Relaxed surfaces of Ra3Sn2S7 (P21/c)

Miller indices refer to the conventional cell with roughly a = 11.3 Å, b = 6.9 Å, c = 19.0 Å, beta = 100.9°. A slab's termination, or an adsorbate's site, needn't be the most stable one. Unless it was free, the lattice is the bulk crystal's, which may come from another functional.

A (100) slab (12 Ra, 28 S and 8 Sn atoms), relaxed in r2SCAN+rVV10:
48
Lattice="6.8625 0 0 0 19.1381 0 0 0 26.956" pbc="T T F"
S 1.161 0.387 8.026
S 2.27 9.956 8.026
Ra 4.847 1.078 8.873
Ra 5.446 10.647 8.873
S 3.273 3.797 9.08
S 0.158 13.366 9.08
Sn 2.116 8.978 10.117
Sn 1.315 18.547 10.117
S 1.168 6.846 10.454
S 2.263 16.415 10.454
S 6.527 3.136 10.683
S 3.767 12.705 10.683
Ra 4.935 5.841 10.908
Ra 5.359 15.41 10.908
Sn 2.011 3.198 10.974
Sn 1.42 12.767 10.974
S 4.169 8.939 11.409
S 6.125 18.508 11.409
S 2.756 0.871 11.566
S 0.675 10.44 11.566
S 2.877 4.264 12.952
S 0.555 13.833 12.952
Ra 5.269 1.981 13.4
Ra 5.025 11.55 13.4
Ra 1.838 7.588 13.556
Ra 1.593 17.157 13.556
S 6.308 5.306 14.004
S 3.986 14.875 14.004
S 6.188 8.698 15.39
S 4.106 18.267 15.39
S 0.738 0.63 15.547
S 2.693 10.199 15.547
Ra 1.503 3.728 16.049
Sn 5.442 6.371 15.982
Ra 1.928 13.297 16.049
Sn 4.852 15.94 15.982
S 3.095 6.433 16.273
S 0.336 16.002 16.273
S 4.599 2.723 16.502
S 5.695 12.292 16.502
Sn 5.548 0.591 16.839
Sn 4.746 10.16 16.839
S 6.705 5.772 17.876
S 3.589 15.341 17.876
Ra 1.416 8.491 18.083
Ra 2.015 18.06 18.083
S 4.592 9.182 18.93
S 5.701 18.751 18.93

A (10-2) slab (24 Ra, 56 S and 16 Sn atoms), relaxed in r2SCAN+rVV10 with the first 40 atoms held:
96
Lattice="6.8625 0 0 0 26.6337 0 0 0 31.2777" pbc="T T F"
S 6.367 2.484 12.377
S 3.927 15.8 12.377
S 1.885 9.917 12.675
S 1.546 23.233 12.675
Sn 2.045 7.685 13.361
Sn 1.387 21.002 13.361
Ra 5.305 9.992 13.871
Ra 4.989 23.309 13.871
Ra 1.928 4.02 14.03
S 4.117 6.693 14.024
Ra 1.504 17.337 14.03
S 6.176 20.009 14.024
Sn 5.465 1.406 14.322
Sn 4.828 14.723 14.322
S 3.135 1.15 14.565
S 0.297 14.467 14.565
S 3.65 12.76 14.898
S 6.643 26.077 14.898
S 0.605 7.364 15.325
S 2.826 20.681 15.325
S 6.257 3.159 15.953
S 4.037 16.475 15.953
S 0.219 11.079 16.38
S 3.212 24.396 16.38
S 3.728 9.372 16.713
S 6.566 22.689 16.713
Sn 1.397 9.117 16.956
Sn 2.034 22.434 16.956
Ra 4.935 6.503 17.248
Ra 5.359 19.82 17.248
S 2.745 3.83 17.254
S 0.686 17.147 17.254
Ra 1.557 0.531 17.407
Ra 1.874 13.848 17.407
Sn 4.818 2.838 17.916
Sn 5.476 16.155 17.916
S 4.977 0.606 18.603
S 5.316 13.923 18.603
S 0.496 8.039 18.9
S 2.935 21.356 18.9
S 6.742 11.624 8.327
S 3.552 24.941 8.327
S 3.029 6.113 8.43
S 0.403 19.43 8.43
S 6.465 4.063 8.679
S 3.829 17.379 8.679
Ra 5.141 1.175 9.336
S 3.035 11.907 9.285
Ra 5.153 14.491 9.336
S 0.396 25.224 9.285
Sn 1.71 4.542 9.506
Ra 1.61 9.042 9.466
Sn 1.721 17.858 9.506
Ra 1.821 22.359 9.466
Sn 5.155 11.044 9.948
Sn 5.139 24.361 9.948
S 5.195 8.757 10.625
S 5.099 22.074 10.625
S 2.868 2.945 10.851
S 0.563 16.261 10.851
Ra 4.915 5.599 11.024
Ra 5.378 18.916 11.024
S 1.149 6.225 11.647
S 2.282 19.541 11.647
S 5.626 12.481 11.853
S 4.668 25.798 11.853
Ra 1.964 13.099 12.131
Ra 1.467 26.416 12.131
Ra 5.396 10.741 19.146
Ra 4.898 24.057 19.146
S 2.195 11.358 19.424
S 1.236 24.675 19.424
S 5.713 4.298 19.631
S 4.581 17.615 19.631
Ra 1.947 4.924 20.254
Ra 1.484 18.241 20.254
S 3.994 7.578 20.426
S 6.3 20.895 20.426
S 1.667 1.765 20.653
S 1.764 15.082 20.653
Sn 1.724 12.796 21.329
Sn 1.707 26.113 21.329
Ra 5.252 1.481 21.812
Sn 5.152 5.981 21.772
Ra 5.041 14.798 21.812
Sn 5.141 19.298 21.772
Ra 1.722 9.348 21.942
Ra 1.709 22.665 21.942
S 6.466 11.932 21.993
S 3.827 25.249 21.993
S 0.397 6.46 22.599
S 3.034 19.777 22.599
S 3.834 4.41 22.848
S 6.46 17.727 22.848
S 3.311 12.216 22.951
S 0.121 25.533 22.951

A (001) slab (12 Ra, 28 S and 8 Sn atoms), relaxed in r2SCAN+rVV10:
48
Lattice="6.8625 0 0 0 11.348 0 0 0 34.5472" pbc="T T F"
S 0.201 9.756 8.179
S 0.916 2.463 8.862
S 3.787 11.067 8.955
Sn 1.474 0.121 9.089
Ra 1.713 5.386 9.569
S 5.347 5.527 10.212
Ra 4.951 2.093 10.544
Ra 5.408 8.915 10.715
S 1.977 7.867 11.493
S 0.611 0.194 11.561
S 2.686 4.14 12.333
Sn 4.748 5.324 12.544
Sn 2.069 9.933 12.617
S 4.123 11.156 12.85
S 6.197 3.683 13.676
S 5.029 7.306 13.762
Ra 1.843 1.673 14.507
Ra 1.561 6.521 14.677
S 1.317 9.764 14.868
Ra 4.929 9.907 15.742
Sn 5.444 3.736 16.107
S 3.11 4.052 16.15
S 6.321 1.598 16.74
S 6.611 5.515 17.131
S 3.18 7.728 17.416
S 2.89 0.297 17.807
S 6.541 9.191 18.397
Sn 2.012 9.507 18.44
Ra 1.498 3.336 18.805
S 4.748 3.478 19.679
Ra 4.992 6.722 19.87
Ra 5.274 0.222 20.04
S 1.598 5.937 20.785
S 2.766 9.56 20.871
S 0.692 2.087 21.697
Sn 5.501 3.31 21.931
Sn 1.316 7.919 22.003
S 6.117 9.103 22.214
S 4.043 1.701 22.986
S 5.408 5.375 23.054
Ra 1.977 4.328 23.832
Ra 1.519 11.15 24.003
S 1.916 7.716 24.335
Ra 5.145 7.857 24.978
Sn 4.906 1.774 25.458
S 0.356 2.176 25.592
S 4.347 10.78 25.685
S 3.632 3.487 26.368

A (110) slab (24 Ra, 56 S and 16 Sn atoms), relaxed in r2SCAN+rVV10 with the first 30 atoms held:
96
Lattice="13.2616 0 0 -3.2428 18.8614 0 0 0 27.3811" pbc="T T F"
Ra 2.557 2.496 12.13
S 7.519 11.087 12.063
S -2.621 18.061 12.162
S 5.039 0.296 12.448
S 8.965 1.626 12.352
Ra 7.049 17.21 12.431
S 5.247 4.106 12.516
S 11.413 6.188 12.45
Ra 0.716 11.889 12.491
Ra 8.507 7.751 12.7
S 5.13 14.465 12.922
S -0.932 14.945 12.992
S 11.218 9.929 13.181
Ra 2.384 16.1 13.462
Ra 9.771 12.838 13.581
Ra 3.799 6.634 13.8
Ra 11.186 3.372 13.919
S 2.352 9.543 14.201
S 1.241 4.527 14.389
S 8.439 5.007 14.46
Ra 5.063 11.721 14.681
S 11.774 0.315 14.933
Ra -0.408 7.583 14.89
S 2.157 13.284 14.931
S 8.323 15.366 14.866
Ra 6.521 2.262 14.95
S 4.605 17.845 15.029
S 2.929 1.411 15.219
S 6.051 8.385 15.318
Ra -2.249 16.976 15.251
Ra 7.309 7.296 8.282
Ra 1.574 3.949 8.439
S 5.854 10.101 8.351
S 4.706 5.308 8.533
S 12.051 5.466 8.506
S 5.611 13.905 8.935
S -1.512 15.922 8.971
S 2.199 0.966 9.131
Ra 8.428 12.5 9.195
S 8.068 18.604 9.21
S 6.531 2.038 9.296
Ra 3.098 8.344 9.362
Ra 10.06 2.761 9.53
S 9.403 9.053 9.628
Ra 1.185 17.375 9.559
Sn 0.046 0.476 10.133
S 0.033 8.84 10.159
Sn 6.06 4.258 10.292
S -1.76 12.287 10.29
S 8.226 5.265 10.367
S 4.372 17.37 10.403
Sn -0.461 6.426 10.557
Sn 5.813 10.186 10.741
S 1.94 14.386 10.727
Sn 11.211 10.016 10.781
Sn 4.261 13.798 10.8
S 1.869 5.824 10.925
S -0.388 2.734 10.985
S 5.561 7.844 11.246
Sn -2.265 15.74 11.151
Sn 7.094 0.627 11.261
S 3.706 11.249 11.28
S 8.807 14.817 11.308
S 4.763 4.655 16.073
S 9.864 8.223 16.101
S 8.009 11.628 16.135
Sn 6.476 18.845 16.12
Sn 2.574 3.732 16.231
S 0.696 16.738 16.396
S -1.561 13.648 16.456
Sn 9.308 5.674 16.581
Sn 7.756 9.286 16.64
Sn 2.359 9.456 16.6
S 11.63 5.086 16.654
Sn 0.77 13.046 16.824
S 9.198 2.102 16.978
S 5.344 14.207 17.014
S 2.069 7.185 17.091
Sn 7.51 15.214 17.089
Sn 3.505 0.135 17.248
S 0.275 10.632 17.223
Ra 12.385 2.097 17.823
S 4.167 10.418 17.753
Ra 3.51 16.711 17.851
Ra 10.472 11.128 18.019
S 7.039 17.434 18.085
S 5.501 0.868 18.171
Ra 5.142 6.972 18.186
S -1.891 18.505 18.25
S 1.82 3.55 18.411
S 7.959 5.567 18.446
S 8.864 14.163 18.848
S 1.519 14.005 18.875
Ra -1.266 15.523 18.942
S 7.716 9.37 19.03
Ra 6.26 12.176 19.099
